Relaxed structures from a DFT study of these cases:
- a single Cu adatom on bare monoclinic HfO2(-111)
- a 2-atom Cu cluster on bare monoclinic HfO2(-111)
- a 3-atom Cu cluster on bare monoclinic HfO2(-111)
- a 4-atom Cu cluster on bare monoclinic HfO2(-111)
- a 5-atom Cu cluster on bare monoclinic HfO2(-111)
- a 6-atom Cu cluster on bare monoclinic HfO2(-111)

They can include metastable forms and reference structures, such as a clean host or a free molecule. Learned potentials proposed many of the starting structures, and made any amorphous part.

A slab (Cu2Hf36O72), relaxed in rev-vdW-DF2 with the first 36 atoms held:
110
Lattice="11.8704 0 0 -4.9449 11.0328 0 0 0 27.3" pbc="T T F"
O 7.924 3.174 2
O 2.319 6.852 2
O -3.286 10.529 2
O 10.59 0.416 2.448
O 4.985 4.093 2.448
O -0.62 7.771 2.448
O 4.385 0.5 2.553
O -1.22 4.177 2.553
O 5.045 7.855 2.553
O 8.164 0.628 2.949
Hf 9.442 2.306 2.904
O 2.559 4.306 2.949
Hf 3.837 5.984 2.904
O -3.046 7.983 2.949
Hf -1.768 9.662 2.904
O 1.771 1.988 3.136
O 8.036 5.665 3.136
O 2.431 9.343 3.136
Hf 3.79 2.556 3.16
Hf -1.815 6.234 3.16
Hf 4.451 9.911 3.16
Hf 6.25 0.095 3.445
Hf 0.579 0.316 3.425
Hf 0.645 3.772 3.445
Hf 6.844 3.994 3.425
Hf 6.91 7.45 3.445
Hf 1.239 7.671 3.425
O 5.826 2.098 3.943
O 0.221 5.776 3.943
O 6.486 9.454 3.943
O -0.571 2.208 4.154
O 5.695 5.886 4.154
O 0.09 9.564 4.154
O 8.513 3.06 4.492
O 2.908 6.738 4.492
O -2.697 10.416 4.492
O 3.736 2.913 5.133
O -1.868 6.579 5.141
O 4.392 10.258 5.15
O 6.645 0.174 5.51
O 1.03 3.866 5.508
O 7.303 7.54 5.509
O 0.892 7.625 5.747
O 0.221 0.264 5.751
O 6.488 3.941 5.753
Hf 5.489 2.018 6.05
Hf -0.121 5.703 6.043
Hf 6.139 9.385 6.048
O 4.206 0.423 6.172
O -1.399 4.108 6.217
O 4.869 7.78 6.187
Hf -0.286 2.251 6.307
Hf 5.982 5.922 6.3
Hf 0.378 9.606 6.294
Hf 8.526 3.51 6.519
Hf 2.933 7.219 6.52
Hf -2.679 10.901 6.518
O 9.649 1.665 6.606
O 4.055 5.344 6.638
O -1.564 9.032 6.606
Hf 8.367 0.083 6.792
Hf 2.762 3.747 6.755
Hf -2.836 7.446 6.757
O 1.743 1.845 7.067
O 8.04 5.506 7.064
O 2.42 9.194 7.094
O 7.22 1.91 7.298
O 1.616 5.607 7.306
O -3.998 9.278 7.311
O 4.439 2.794 7.649
O -1.079 6.568 7.666
O 5.175 10.212 7.697
O -0.27 2.736 8.341
O 6.061 6.507 8.316
O 0.408 10.136 8.313
O -2.377 10.931 8.644
O 8.87 3.565 8.681
O 3.276 7.245 8.655
O 8.043 0.042 8.899
O 2.425 3.692 8.867
O -3.171 7.366 8.856
O 6.392 3.848 9.246
Hf 7.734 5.429 9.295
Hf 1.397 1.792 9.4
Hf 7.591 2.048 9.444
Hf 2.022 5.696 9.364
Hf 2.079 9.176 9.399
Hf -3.592 9.362 9.374
Hf 4.445 3.241 9.615
Hf -1.118 6.949 9.638
O 0.906 7.497 9.641
O 0.224 0.103 9.677
Hf 5.14 10.557 9.683
O 5.692 1.532 9.926
O 0.122 5.181 9.915
Hf 5.083 7.132 9.918
Hf -0.537 10.86 9.92
Hf -1.173 3.524 9.964
O 6.398 8.794 9.993
O 3.881 5.282 10.28
O -2.295 5.433 10.335
O -1.728 8.978 10.277
O 9.545 1.51 10.352
O 3.255 1.682 10.374
O 3.937 9.016 10.389
O 0.994 9.986 10.829
O 0.345 2.614 10.852
O 6.579 6.098 10.876
Cu 7.226 4.495 11.833
Cu 8.553 2.64 11.874

A slab (Cu3Hf36O72, net moment 1 μB), relaxed in r2SCAN+rVV10 with the first 36 atoms held:
111
Lattice="11.8704 0 0 -4.9449 11.0328 0 0 0 27.3" pbc="T T F"
O 7.924 3.174 2
O 2.319 6.852 2
O -3.286 10.529 2
O 10.59 0.416 2.448
O 4.985 4.093 2.448
O -0.62 7.771 2.448
O 4.385 0.5 2.553
O -1.22 4.177 2.553
O 5.045 7.855 2.553
O 8.164 0.628 2.949
Hf 9.442 2.306 2.904
O 2.559 4.306 2.949
Hf 3.837 5.984 2.904
O -3.046 7.983 2.949
Hf -1.768 9.662 2.904
O 1.771 1.988 3.136
O 8.036 5.665 3.136
O 2.431 9.343 3.136
Hf 3.79 2.556 3.16
Hf -1.815 6.234 3.16
Hf 4.451 9.911 3.16
Hf 6.25 0.095 3.445
Hf 0.579 0.316 3.425
Hf 0.645 3.772 3.445
Hf 6.844 3.994 3.425
Hf 6.91 7.45 3.445
Hf 1.239 7.671 3.425
O 5.826 2.098 3.943
O 0.221 5.776 3.943
O 6.486 9.454 3.943
O -0.571 2.208 4.154
O 5.695 5.886 4.154
O 0.09 9.564 4.154
O 8.513 3.06 4.492
O 2.908 6.738 4.492
O -2.697 10.416 4.492
O 3.734 2.905 5.136
O -1.869 6.582 5.117
O 4.4 10.251 5.13
O 6.639 0.18 5.498
O 1.036 3.841 5.499
O 7.292 7.543 5.493
O 0.236 0.271 5.73
O 6.489 3.943 5.733
O 0.884 7.623 5.735
Hf 5.477 2.033 6.032
Hf -0.103 5.698 6.041
Hf 6.142 9.376 6.031
O 4.213 0.43 6.177
O -1.384 4.102 6.2
O 4.869 7.788 6.205
Hf -0.285 2.241 6.274
Hf 5.983 5.927 6.28
Hf 0.374 9.598 6.274
Hf 8.537 3.545 6.49
Hf 2.921 7.183 6.511
Hf -2.667 10.897 6.489
O 9.639 1.675 6.561
O 4.054 5.349 6.583
O -1.559 9.037 6.601
Hf 8.377 0.093 6.73
Hf -2.842 7.435 6.722
Hf 2.762 3.786 6.768
O 8.025 5.519 7.033
O 2.435 9.184 7.039
O 1.768 1.84 7.073
O 7.218 1.925 7.279
O 1.627 5.594 7.264
O -3.985 9.291 7.276
O -1.151 6.536 7.592
O 5.195 10.266 7.637
O 4.514 2.874 7.657
O -0.278 2.653 8.301
O 6.037 6.449 8.28
O 0.448 10.158 8.28
O 8.845 3.559 8.605
O -2.359 10.941 8.62
O 3.227 7.255 8.657
O 8.043 0.005 8.819
O -3.17 7.37 8.827
O 2.426 3.701 8.855
Hf 2.136 9.102 9.245
Hf 1.455 1.774 9.301
Hf 7.61 1.995 9.33
Hf 7.667 5.473 9.346
O 0.795 7.508 9.319
Hf -3.59 9.369 9.326
Hf 2.01 5.701 9.494
Hf 4.484 3.231 9.623
O 6.505 3.781 9.606
O 0.021 5.141 9.648
Hf -1.157 6.898 9.553
Hf 5.154 10.604 9.604
O 0.255 0.143 9.666
Hf -1.242 3.495 9.826
O 6.385 8.856 9.839
O 5.734 1.446 9.921
Hf 5.087 7.162 9.884
Hf -0.521 10.818 9.864
O 4.048 5.245 10.103
O 9.481 1.614 10.225
O -1.722 8.979 10.212
O 3.28 1.663 10.317
O -2.35 5.346 10.319
O 3.967 9.086 10.284
O 0.353 2.653 10.812
O 6.625 6.301 10.778
O 0.982 9.822 10.813
Cu 1.28 4.059 11.67
Cu 1.423 8.183 11.731
Cu 2.238 6.088 12.17

A slab (Cu3Hf36O72, net moment 1 μB), relaxed in r2SCAN+rVV10 with the first 36 atoms held:
111
Lattice="11.8704 0 0 -4.9449 11.0328 0 0 0 27.3" pbc="T T F"
O 7.924 3.174 2
O 2.319 6.852 2
O -3.286 10.529 2
O 10.59 0.416 2.448
O 4.985 4.093 2.448
O -0.62 7.771 2.448
O 4.385 0.5 2.553
O -1.22 4.177 2.553
O 5.045 7.855 2.553
O 8.164 0.628 2.949
Hf 9.442 2.306 2.904
O 2.559 4.306 2.949
Hf 3.837 5.984 2.904
O -3.046 7.983 2.949
Hf -1.768 9.662 2.904
O 1.771 1.988 3.136
O 8.036 5.665 3.136
O 2.431 9.343 3.136
Hf 3.79 2.556 3.16
Hf -1.815 6.234 3.16
Hf 4.451 9.911 3.16
Hf 6.25 0.095 3.445
Hf 0.579 0.316 3.425
Hf 0.645 3.772 3.445
Hf 6.844 3.994 3.425
Hf 6.91 7.45 3.445
Hf 1.239 7.671 3.425
O 5.826 2.098 3.943
O 0.221 5.776 3.943
O 6.486 9.454 3.943
O -0.571 2.208 4.154
O 5.695 5.886 4.154
O 0.09 9.564 4.154
O 8.513 3.06 4.492
O 2.908 6.738 4.492
O -2.697 10.416 4.492
O 3.736 2.889 5.132
O -1.873 6.574 5.137
O 4.393 10.242 5.126
O 6.631 0.182 5.493
O 1.03 3.854 5.5
O 7.298 7.521 5.5
O 0.227 0.263 5.734
O 6.498 3.945 5.733
O 0.886 7.617 5.733
Hf 5.48 2.021 6.032
Hf -0.127 5.706 6.035
Hf 6.157 9.377 6.039
O 4.21 0.431 6.215
O -1.388 4.107 6.205
O 4.883 7.782 6.227
Hf -0.285 2.235 6.276
Hf 5.975 5.916 6.276
Hf 0.379 9.597 6.27
Hf 8.541 3.534 6.487
Hf 2.931 7.213 6.492
Hf -2.682 10.874 6.517
O 9.635 1.679 6.562
O 4.027 5.347 6.556
O -1.557 9.028 6.584
Hf 8.37 0.077 6.732
Hf 2.764 3.751 6.742
Hf -2.835 7.452 6.766
O 2.426 9.19 7.037
O 1.765 1.828 7.051
O 8.028 5.52 7.071
O 7.218 1.92 7.273
O 1.614 5.597 7.278
O -3.987 9.268 7.27
O 4.527 2.905 7.645
O 5.169 10.275 7.616
O -1.087 6.562 7.655
O -0.267 2.685 8.291
O 5.976 6.306 8.305
O 0.434 10.11 8.267
O 8.808 3.57 8.604
O 3.225 7.236 8.614
O -2.413 10.909 8.664
O 8.038 0.005 8.83
O 2.425 3.675 8.83
O -3.164 7.362 8.864
Hf 7.614 2.011 9.324
Hf 7.7 5.428 9.297
Hf 1.998 5.672 9.33
Hf 1.408 1.763 9.35
Hf 2.053 9.146 9.353
Hf -3.63 9.352 9.44
Hf 4.465 3.244 9.615
Hf -1.121 6.851 9.642
O 0.895 7.455 9.649
O 6.277 8.786 9.627
Hf 5.107 10.564 9.59
O 0.185 0.096 9.656
O 6.499 3.808 9.688
O 5.705 1.505 9.812
O 0.096 5.125 9.827
Hf 5.018 7.158 9.833
Hf -0.503 10.883 9.841
Hf -1.189 3.435 9.886
O -1.542 8.967 10.116
O 9.469 1.612 10.219
O 3.862 5.282 10.229
O 3.283 1.706 10.315
O -2.345 5.298 10.3
O 3.913 9.028 10.332
O 0.339 2.59 10.781
O 6.58 6.306 10.81
O 1.004 10.003 10.768
Cu -2.334 8.648 11.828
Cu 7.69 7.334 11.914
Cu -2.461 7.095 13.478

A slab (Cu3Hf36O72, net moment 1 μB), relaxed in r2SCAN+rVV10 with the first 36 atoms held:
111
Lattice="11.8704 0 0 -4.9449 11.0328 0 0 0 27.3" pbc="T T F"
O 7.924 3.174 2
O 2.319 6.852 2
O -3.286 10.529 2
O 10.59 0.416 2.448
O 4.985 4.093 2.448
O -0.62 7.771 2.448
O 4.385 0.5 2.553
O -1.22 4.177 2.553
O 5.045 7.855 2.553
O 8.164 0.628 2.949
Hf 9.442 2.306 2.904
O 2.559 4.306 2.949
Hf 3.837 5.984 2.904
O -3.046 7.983 2.949
Hf -1.768 9.662 2.904
O 1.771 1.988 3.136
O 8.036 5.665 3.136
O 2.431 9.343 3.136
Hf 3.79 2.556 3.16
Hf -1.815 6.234 3.16
Hf 4.451 9.911 3.16
Hf 6.25 0.095 3.445
Hf 0.579 0.316 3.425
Hf 0.645 3.772 3.445
Hf 6.844 3.994 3.425
Hf 6.91 7.45 3.445
Hf 1.239 7.671 3.425
O 5.826 2.098 3.943
O 0.221 5.776 3.943
O 6.486 9.454 3.943
O -0.571 2.208 4.154
O 5.695 5.886 4.154
O 0.09 9.564 4.154
O 8.513 3.06 4.492
O 2.908 6.738 4.492
O -2.697 10.416 4.492
O 3.744 2.918 5.124
O -1.863 6.581 5.128
O 4.4 10.264 5.131
O 6.641 0.177 5.497
O 1.034 3.863 5.498
O 7.301 7.536 5.495
O 0.226 0.269 5.736
O 6.492 3.947 5.734
O 0.889 7.625 5.73
Hf 5.489 2.027 6.046
Hf -0.117 5.701 6.029
Hf 6.145 9.383 6.027
O 4.211 0.427 6.154
O -1.394 4.111 6.183
O 4.869 7.787 6.161
Hf -0.284 2.253 6.288
Hf 5.978 5.922 6.278
Hf 0.376 9.605 6.268
Hf 8.535 3.526 6.494
Hf 2.936 7.229 6.493
Hf -2.67 10.907 6.494
O 9.653 1.674 6.592
O 4.054 5.354 6.622
O -1.562 9.033 6.591
Hf 8.367 0.09 6.749
Hf 2.776 3.749 6.741
Hf -2.834 7.449 6.729
O 1.76 1.847 7.042
O 8.039 5.516 7.045
O 2.419 9.202 7.051
O 7.235 1.92 7.266
O 1.621 5.613 7.274
O -3.991 9.281 7.273
O 4.456 2.808 7.636
O -1.089 6.564 7.635
O 5.168 10.217 7.645
O -0.238 2.762 8.293
O 6.066 6.526 8.267
O 0.414 10.142 8.272
O 8.882 3.598 8.63
O 3.251 7.27 8.612
O -2.374 10.927 8.604
O 8.031 0.033 8.845
O 2.436 3.71 8.845
O -3.169 7.372 8.822
O 6.423 3.847 9.193
Hf 1.415 1.802 9.342
Hf 7.728 5.441 9.259
Hf 2.002 5.712 9.316
Hf 2.077 9.186 9.346
Hf -3.595 9.368 9.32
Hf 7.677 2.047 9.37
O 0.238 0.114 9.603
Hf 4.454 3.289 9.622
Hf -1.125 6.938 9.596
O 0.89 7.51 9.578
Hf 5.151 10.582 9.605
Hf 5.059 7.186 9.83
O 5.734 1.5 9.913
Hf -1.169 3.506 9.918
O 0.111 5.194 9.875
O 6.395 8.814 9.914
Hf -0.553 10.838 9.857
O 9.606 1.54 10.126
O 3.873 5.334 10.207
O -1.723 8.984 10.214
O 3.287 1.681 10.293
O -2.317 5.429 10.298
O 3.939 9.043 10.315
O 0.366 2.619 10.785
O 6.546 6.168 10.799
O 0.981 9.983 10.774
Cu 6.105 2.273 11.722
Cu 6.424 4.543 11.775
Cu 8.281 3.134 11.924

A slab (Cu3Hf36O72, net moment 1 μB), relaxed in r2SCAN+rVV10 with the first 36 atoms held:
111
Lattice="11.8704 0 0 -4.9449 11.0328 0 0 0 27.3" pbc="T T F"
O 7.924 3.174 2
O 2.319 6.852 2
O -3.286 10.529 2
O 10.59 0.416 2.448
O 4.985 4.093 2.448
O -0.62 7.771 2.448
O 4.385 0.5 2.553
O -1.22 4.177 2.553
O 5.045 7.855 2.553
O 8.164 0.628 2.949
Hf 9.442 2.306 2.904
O 2.559 4.306 2.949
Hf 3.837 5.984 2.904
O -3.046 7.983 2.949
Hf -1.768 9.662 2.904
O 1.771 1.988 3.136
O 8.036 5.665 3.136
O 2.431 9.343 3.136
Hf 3.79 2.556 3.16
Hf -1.815 6.234 3.16
Hf 4.451 9.911 3.16
Hf 6.25 0.095 3.445
Hf 0.579 0.316 3.425
Hf 0.645 3.772 3.445
Hf 6.844 3.994 3.425
Hf 6.91 7.45 3.445
Hf 1.239 7.671 3.425
O 5.826 2.098 3.943
O 0.221 5.776 3.943
O 6.486 9.454 3.943
O -0.571 2.208 4.154
O 5.695 5.886 4.154
O 0.09 9.564 4.154
O 8.513 3.06 4.492
O 2.908 6.738 4.492
O -2.697 10.416 4.492
O 3.737 2.905 5.117
O -1.864 6.574 5.129
O 4.394 10.26 5.137
O 6.641 0.163 5.5
O 1.026 3.865 5.493
O 7.299 7.536 5.498
O 0.225 0.266 5.733
O 6.49 3.945 5.735
O 0.898 7.627 5.73
Hf 5.504 2.02 6.04
Hf -0.123 5.699 6.031
Hf 6.137 9.389 6.033
O 4.221 0.425 6.197
O -1.396 4.111 6.205
O 4.873 7.786 6.176
Hf -0.283 2.25 6.28
Hf 5.979 5.92 6.274
Hf 0.374 9.597 6.274
Hf 8.527 3.506 6.509
Hf 2.94 7.22 6.489
Hf -2.673 10.902 6.491
O 9.659 1.672 6.585
O 4.047 5.358 6.602
O -1.571 9.031 6.56
Hf 2.763 3.757 6.721
Hf -2.833 7.449 6.728
Hf 8.368 0.109 6.768
O 1.758 1.842 7.035
O 8.04 5.507 7.036
O 2.428 9.195 7.077
O 7.232 1.917 7.263
O 1.621 5.614 7.275
O -3.991 9.281 7.278
O 4.453 2.854 7.593
O -1.071 6.586 7.636
O 5.174 10.229 7.659
O -0.232 2.772 8.282
O 6.057 6.485 8.278
O 0.386 10.019 8.299
O 3.252 7.262 8.621
O -2.365 10.915 8.604
O 8.835 3.579 8.654
O 2.436 3.694 8.826
O -3.166 7.362 8.817
O 8.035 0.026 8.856
Hf 7.747 5.426 9.241
Hf 1.399 1.798 9.348
O 6.4 3.833 9.315
Hf 2.017 5.692 9.325
Hf 2.12 9.133 9.302
Hf -3.599 9.35 9.329
Hf 7.614 2.029 9.496
O 0.24 0.103 9.605
Hf 4.447 3.223 9.553
Hf -1.107 6.932 9.602
Hf 5.146 10.587 9.626
O 5.63 1.468 9.662
O 0.918 7.502 9.662
O 0.122 5.182 9.842
Hf -0.582 10.851 9.826
Hf -1.179 3.488 9.887
Hf 5.09 7.135 9.866
O 6.398 8.798 9.925
O 9.656 1.568 10.107
O 3.884 5.298 10.213
O -1.728 8.971 10.226
O 3.254 1.669 10.317
O -2.293 5.415 10.281
O 3.942 9.017 10.317
O 0.359 2.625 10.78
O 6.592 6.129 10.812
O 1.014 10.009 10.813
Cu 6.9 0.368 11.679
Cu 7.06 4.464 11.695
Cu 7.916 2.383 12.146

A slab (Cu3Hf36O72, net moment 1 μB), relaxed in r2SCAN+rVV10 with the first 36 atoms held:
111
Lattice="11.8704 0 0 -4.9449 11.0328 0 0 0 27.3" pbc="T T F"
O 7.924 3.174 2
O 2.319 6.852 2
O -3.286 10.529 2
O 10.59 0.416 2.448
O 4.985 4.093 2.448
O -0.62 7.771 2.448
O 4.385 0.5 2.553
O -1.22 4.177 2.553
O 5.045 7.855 2.553
O 8.164 0.628 2.949
Hf 9.442 2.306 2.904
O 2.559 4.306 2.949
Hf 3.837 5.984 2.904
O -3.046 7.983 2.949
Hf -1.768 9.662 2.904
O 1.771 1.988 3.136
O 8.036 5.665 3.136
O 2.431 9.343 3.136
Hf 3.79 2.556 3.16
Hf -1.815 6.234 3.16
Hf 4.451 9.911 3.16
Hf 6.25 0.095 3.445
Hf 0.579 0.316 3.425
Hf 0.645 3.772 3.445
Hf 6.844 3.994 3.425
Hf 6.91 7.45 3.445
Hf 1.239 7.671 3.425
O 5.826 2.098 3.943
O 0.221 5.776 3.943
O 6.486 9.454 3.943
O -0.571 2.208 4.154
O 5.695 5.886 4.154
O 0.09 9.564 4.154
O 8.513 3.06 4.492
O 2.908 6.738 4.492
O -2.697 10.416 4.492
O 3.74 2.898 5.129
O -1.875 6.582 5.136
O 4.399 10.246 5.126
O 6.635 0.184 5.492
O 1.03 3.854 5.499
O 7.302 7.524 5.501
O 0.227 0.26 5.737
O 6.498 3.948 5.732
O 0.886 7.621 5.734
Hf 5.48 2.021 6.032
Hf -0.135 5.71 6.041
Hf 6.164 9.373 6.04
O 4.205 0.434 6.191
O -1.39 4.104 6.191
O 4.88 7.784 6.215
Hf -0.284 2.236 6.271
Hf 5.976 5.919 6.271
Hf 0.38 9.601 6.268
Hf 8.542 3.541 6.488
Hf 2.931 7.216 6.491
Hf -2.68 10.876 6.515
O 9.639 1.68 6.572
O 4.032 5.348 6.566
O -1.549 9.03 6.602
Hf 8.374 0.081 6.728
Hf 2.763 3.756 6.734
Hf -2.826 7.448 6.779
O 1.769 1.832 7.041
O 2.431 9.192 7.037
O 8.02 5.524 7.076
O 7.219 1.926 7.273
O 1.613 5.599 7.275
O -3.982 9.262 7.284
O 4.521 2.893 7.645
O 5.171 10.261 7.619
O -1.104 6.538 7.656
O 0.46 10.171 8.249
O -0.256 2.694 8.284
O 5.981 6.335 8.299
O 8.819 3.586 8.601
O 3.224 7.236 8.611
O -2.41 10.935 8.655
O 8.051 0.019 8.827
O 2.421 3.681 8.823
O -3.149 7.351 8.89
Hf 1.425 1.765 9.335
Hf 7.621 2.021 9.318
Hf 7.684 5.439 9.296
Hf 1.986 5.673 9.323
Hf 2.064 9.167 9.339
Hf -3.608 9.363 9.448
O 0.192 0.103 9.636
Hf 4.465 3.257 9.611
O 6.49 3.826 9.645
O 0.891 7.478 9.595
Hf 5.12 10.57 9.588
Hf -1.096 6.898 9.679
O 6.292 8.791 9.665
O 5.726 1.531 9.85
O 0.085 5.144 9.846
Hf 5.004 7.163 9.826
Hf -0.492 10.902 9.831
Hf -1.176 3.416 9.89
O -1.507 9.008 10.061
O 9.479 1.618 10.219
O 3.853 5.285 10.223
O 3.292 1.717 10.307
O 3.915 9.036 10.322
O 9.488 5.218 10.392
O 0.354 2.581 10.778
O 6.549 6.297 10.816
O 1.014 10.009 10.756
Cu 7.557 7.602 11.771
Cu -2.312 8.651 11.824
Cu -2.295 6.354 12.063

A slab (Cu3Hf36O72, net moment 1 μB), relaxed in r2SCAN+rVV10 with the first 36 atoms held:
111
Lattice="11.8704 0 0 -4.9449 11.0328 0 0 0 27.3" pbc="T T F"
O 7.924 3.174 2
O 2.319 6.852 2
O -3.286 10.529 2
O 10.59 0.416 2.448
O 4.985 4.093 2.448
O -0.62 7.771 2.448
O 4.385 0.5 2.553
O -1.22 4.177 2.553
O 5.045 7.855 2.553
O 8.164 0.628 2.949
Hf 9.442 2.306 2.904
O 2.559 4.306 2.949
Hf 3.837 5.984 2.904
O -3.046 7.983 2.949
Hf -1.768 9.662 2.904
O 1.771 1.988 3.136
O 8.036 5.665 3.136
O 2.431 9.343 3.136
Hf 3.79 2.556 3.16
Hf -1.815 6.234 3.16
Hf 4.451 9.911 3.16
Hf 6.25 0.095 3.445
Hf 0.579 0.316 3.425
Hf 0.645 3.772 3.445
Hf 6.844 3.994 3.425
Hf 6.91 7.45 3.445
Hf 1.239 7.671 3.425
O 5.826 2.098 3.943
O 0.221 5.776 3.943
O 6.486 9.454 3.943
O -0.571 2.208 4.154
O 5.695 5.886 4.154
O 0.09 9.564 4.154
O 8.513 3.06 4.492
O 2.908 6.738 4.492
O -2.697 10.416 4.492
O 3.74 2.898 5.129
O -1.875 6.583 5.136
O 4.398 10.246 5.125
O 6.635 0.185 5.492
O 1.029 3.855 5.499
O 7.301 7.524 5.501
O 0.227 0.26 5.737
O 6.498 3.947 5.732
O 0.886 7.62 5.734
Hf 5.48 2.021 6.031
Hf -0.135 5.71 6.041
Hf 6.163 9.373 6.04
O 4.206 0.434 6.192
O -1.391 4.104 6.192
O 4.88 7.784 6.216
Hf -0.284 2.236 6.271
Hf 5.976 5.919 6.271
Hf 0.38 9.601 6.268
Hf 8.542 3.54 6.488
Hf 2.931 7.216 6.491
Hf -2.68 10.876 6.515
O 9.638 1.68 6.572
O 4.032 5.348 6.564
O -1.549 9.03 6.601
Hf 8.374 0.081 6.728
Hf 2.763 3.755 6.735
Hf -2.826 7.448 6.778
O 1.768 1.832 7.041
O 2.431 9.192 7.036
O 8.02 5.524 7.075
O 7.219 1.926 7.273
O 1.613 5.599 7.275
O -3.982 9.263 7.284
O 4.521 2.893 7.645
O 5.17 10.262 7.619
O -1.103 6.539 7.657
O 0.459 10.167 8.25
O -0.257 2.693 8.285
O 5.981 6.334 8.299
O 8.818 3.588 8.602
O 3.224 7.237 8.61
O -2.411 10.934 8.655
O 8.05 0.019 8.826
O 2.421 3.68 8.823
O -3.151 7.351 8.889
Hf 1.424 1.764 9.336
Hf 7.62 2.022 9.318
Hf 7.684 5.439 9.296
Hf 1.986 5.673 9.323
Hf 2.062 9.166 9.34
Hf -3.609 9.363 9.448
O 0.191 0.102 9.635
Hf 4.464 3.256 9.61
O 6.49 3.826 9.648
O 0.892 7.476 9.598
Hf 5.118 10.569 9.588
Hf -1.097 6.896 9.68
O 6.291 8.791 9.662
O 5.724 1.53 9.847
O 0.084 5.142 9.844
Hf 5.004 7.164 9.826
Hf -0.493 10.901 9.831
Hf -1.176 3.417 9.889
O -1.507 9.007 10.061
O 9.477 1.617 10.219
O 3.851 5.285 10.224
O 3.291 1.716 10.308
O 3.914 9.036 10.322
O 9.489 5.22 10.394
O 0.353 2.581 10.778
O 6.548 6.296 10.816
O 1.014 10.01 10.756
Cu 7.556 7.596 11.774
Cu -2.321 8.652 11.82
Cu -2.292 6.354 12.062

A slab (Cu3Hf36O72, net moment 1 μB), relaxed in r2SCAN+rVV10 with the first 36 atoms held:
111
Lattice="11.8704 0 0 -4.9449 11.0328 0 0 0 27.3" pbc="T T F"
O 7.924 3.174 2
O 2.319 6.852 2
O -3.286 10.529 2
O 10.59 0.416 2.448
O 4.985 4.093 2.448
O -0.62 7.771 2.448
O 4.385 0.5 2.553
O -1.22 4.177 2.553
O 5.045 7.855 2.553
O 8.164 0.628 2.949
Hf 9.442 2.306 2.904
O 2.559 4.306 2.949
Hf 3.837 5.984 2.904
O -3.046 7.983 2.949
Hf -1.768 9.662 2.904
O 1.771 1.988 3.136
O 8.036 5.665 3.136
O 2.431 9.343 3.136
Hf 3.79 2.556 3.16
Hf -1.815 6.234 3.16
Hf 4.451 9.911 3.16
Hf 6.25 0.095 3.445
Hf 0.579 0.316 3.425
Hf 0.645 3.772 3.445
Hf 6.844 3.994 3.425
Hf 6.91 7.45 3.445
Hf 1.239 7.671 3.425
O 5.826 2.098 3.943
O 0.221 5.776 3.943
O 6.486 9.454 3.943
O -0.571 2.208 4.154
O 5.695 5.886 4.154
O 0.09 9.564 4.154
O 8.513 3.06 4.492
O 2.908 6.738 4.492
O -2.697 10.416 4.492
O 3.736 2.902 5.138
O -1.866 6.594 5.117
O 4.403 10.262 5.127
O 6.641 0.185 5.497
O 1.038 3.847 5.497
O 7.294 7.543 5.495
O 0.234 0.275 5.73
O 6.487 3.944 5.734
O 0.881 7.622 5.734
Hf 5.481 2.03 6.035
Hf -0.115 5.697 6.032
Hf 6.146 9.384 6.028
O -1.398 4.103 6.149
O 4.213 0.428 6.169
O 4.873 7.789 6.192
Hf -0.284 2.251 6.273
Hf 5.977 5.928 6.282
Hf 0.376 9.598 6.279
Hf 8.537 3.552 6.496
Hf 2.928 7.194 6.494
Hf -2.664 10.905 6.5
O 9.647 1.685 6.591
O 4.047 5.346 6.582
O -1.548 9.027 6.62
Hf 8.376 0.1 6.729
Hf -2.843 7.433 6.724
Hf 2.765 3.768 6.764
O 8.012 5.528 7.038
O 2.442 9.19 7.026
O 1.766 1.845 7.072
O 7.216 1.931 7.279
O 1.621 5.593 7.253
O -3.983 9.296 7.272
O -1.178 6.472 7.61
O 5.183 10.255 7.63
O 4.514 2.863 7.67
O -0.242 2.796 8.273
O 5.998 6.414 8.298
O 0.47 10.193 8.28
O 8.825 3.58 8.61
O 3.274 7.245 8.626
O -2.322 10.925 8.622
O 8.042 0.019 8.816
O -3.182 7.383 8.825
O 2.454 3.736 8.865
O 0.779 7.536 9.159
Hf 2.138 9.097 9.237
Hf 1.423 1.831 9.35
Hf 7.618 2.012 9.329
Hf 7.665 5.474 9.346
Hf -3.577 9.385 9.316
Hf 1.973 5.747 9.386
O 0.251 0.153 9.585
Hf 4.481 3.206 9.644
O 6.484 3.788 9.632
Hf -1.158 6.931 9.56
Hf 5.151 10.637 9.588
O 6.391 8.874 9.846
O 5.736 1.444 9.938
Hf -1.193 3.519 9.864
O 0.085 5.228 9.878
Hf 5.106 7.227 9.899
Hf -0.509 10.808 9.866
O 9.492 1.633 10.207
O -1.713 8.967 10.218
O 3.283 1.669 10.325
O 3.91 5.226 10.346
O -2.348 5.372 10.304
O 3.977 9.119 10.273
O 0.333 2.646 10.764
O 6.612 6.312 10.78
O 0.992 9.756 10.812
Cu 3.059 6.304 11.788
Cu 1.702 8.239 11.817
Cu 2.646 7.397 13.758
